Relaxed structures: Pm-3m ScPd3(100) on Cmce Bi2TeO6(010)

2 cells of ScPd3(100) on 1 of Bi2TeO6(010), with [01-1] along [100]; the film is strained by −4.2% and −4.4% in the plane and +4.7% along its normal. The learned potential PET-MAD placed the film on the substrate, for up to three pairs of terminations. DFT then relaxed up to 6 Å on each side of the interface, with the rest of the substrate held and the rest of the film rigid, and the same atoms of each slab alone.

The interface (12 Bi, 36 O, 18 Pd, 6 Sc and 6 Te atoms), relaxed in r2SCAN+rVV10:
78
Lattice="5.362 0 0 0 5.3732 0 0 0 50.4" pbc="T T F"
O 1.271 0.973 6.898
O 3.954 1.718 6.896
Bi 2.907 0.309 7.947
Bi 0.225 2.377 7.955
O 5.21 0.562 9.22
O 2.529 2.119 9.223
O 4.227 3.772 10.539
O 1.545 4.286 10.538
Te 5.325 0.004 11.029
Te 2.643 2.679 11.031
O 3.744 1.099 11.496
O 1.063 1.587 11.493
O 2.681 3.08 12.867
O 0 4.98 12.867
Bi 0 2.739 13.881
Bi 2.681 5.321 13.881
O 1.341 4.03 15.149
O 4.021 4.03 15.149
O 1.341 1.343 15.187
O 4.021 1.343 15.187
Bi 0 0.052 16.454
Bi 2.681 2.635 16.454
O 2.681 0.393 17.469
O 0 2.293 17.469
O 1.341 4.03 18.849
O 4.021 4.03 18.849
Te 2.681 0 19.29
Te 0 2.687 19.29
O 1.341 1.343 19.732
O 4.021 1.343 19.732
O 0 3.08 21.112
O 2.681 4.98 21.112
Bi 2.681 2.739 22.126
Bi 0 5.321 22.126
O 1.341 1.343 23.432
O 4.021 1.343 23.432
O 1.341 4.03 23.394
O 4.021 4.03 23.394
Bi 2.681 0.052 24.7
Bi 0 2.635 24.7
O 0 0.393 25.714
O 2.681 2.293 25.714
O 4.341 3.753 27.242
O 1.669 4.311 27.249
Te 0.038 0.002 27.565
Te 2.719 2.679 27.562
O 3.823 1.087 28.035
O 1.149 1.593 28.02
O 2.805 3.091 29.473
O 0.15 4.968 29.469
Bi 2.357 5.238 30.305
Bi 5.05 2.665 30.444
O 1.18 3.932 31.663
O 3.852 4.085 31.676
Sc 2.551 3.07 32.971
Sc 5.233 4.905 32.994
Pd 2.538 0.565 33.122
Pd 5.215 2.042 33.175
Pd 1.21 3.927 35.144
Pd 3.891 3.924 35.147
Pd 1.205 1.239 35.366
Pd 3.879 1.237 35.371
Pd 5.23 2.646 37.323
Pd 2.546 5.19 37.321
Sc 2.546 2.534 37.378
Sc 5.227 5.304 37.371
Pd 1.206 1.234 39.411
Pd 3.887 1.234 39.411
Pd 1.206 3.92 39.411
Pd 3.887 3.92 39.411
Sc 2.546 2.576 41.526
Pd 5.228 2.579 41.46
Pd 2.547 5.265 41.46
Sc 5.227 5.263 41.526
Pd 1.206 1.233 43.502
Pd 3.888 1.234 43.502
Pd 1.207 3.921 43.502
Pd 3.886 3.92 43.502

The strained slab of Pm-3m ScPd3(100) alone (18 Pd and 6 Sc atoms), relaxed in r2SCAN+rVV10:
24
Lattice="5.362 0 0 0 5.3732 0 0 0 24" pbc="T T F"
Pd 5.213 2.554 6.858
Pd 2.531 5.24 6.858
Sc 2.531 2.554 6.958
Sc 5.212 5.24 6.958
Pd 1.191 1.21 8.909
Pd 3.872 1.21 8.909
Pd 1.191 3.897 8.909
Pd 3.872 3.897 8.909
Sc 2.531 2.554 11.01
Pd 5.212 2.554 10.979
Pd 2.531 5.24 10.979
Sc 5.213 5.24 11.009
Pd 1.191 1.21 13.065
Pd 3.872 1.21 13.064
Pd 1.191 3.897 13.064
Pd 3.872 3.897 13.065
Pd 5.213 2.555 15.114
Pd 2.532 5.242 15.114
Sc 2.531 2.553 15.18
Sc 5.212 5.239 15.18
Pd 1.19 1.21 17.155
Pd 3.872 1.211 17.156
Pd 1.191 3.898 17.156
Pd 3.871 3.897 17.155
